Relaxed structures: SbSe2

The crystal structure of SbSe2 was changed from C2/m to octahedral (1T) or pyrite. The composition was held, and the atoms and the lattice relaxed within each structure's symmetry.

SbSe2 (P-3m1), relaxed in r2SCAN+D3(BJ) (VASP):
{"group": "P-3m1", "cell": {"a": 3.837, "c": 6.204}, "sites": [["Sb", "1a", 0, 0, 0], ["Se", "2d", "1/3", "2/3", 0.2685]]}

SbSe2 (P-3m1), relaxed in rev-vdW-DF2 (VASP):
{"group": "P-3m1", "cell": {"a": 3.897, "c": 5.877}, "sites": [["Sb", "1a", 0, 0, 0], ["Se", "2d", "1/3", "2/3", 0.2902]]}

SbSe2 (Pa-3), unstable to distortion according to a learned potential, relaxed in r2SCAN+D3(BJ) (VASP):
{"group": "Pa-3", "cell": {"a": 6.793}, "sites": [["Sb", "4a", 0, 0, 0], ["Se", "8c", 0.138, 0.638, 0.862]]}

SbSe2 (Pa-3), unstable to distortion according to a learned potential, relaxed in rev-vdW-DF2 (VASP):
{"group": "Pa-3", "cell": {"a": 6.873}, "sites": [["Sb", "4a", 0, 0, 0], ["Se", "8c", 0.1285, 0.6285, 0.8715]]}
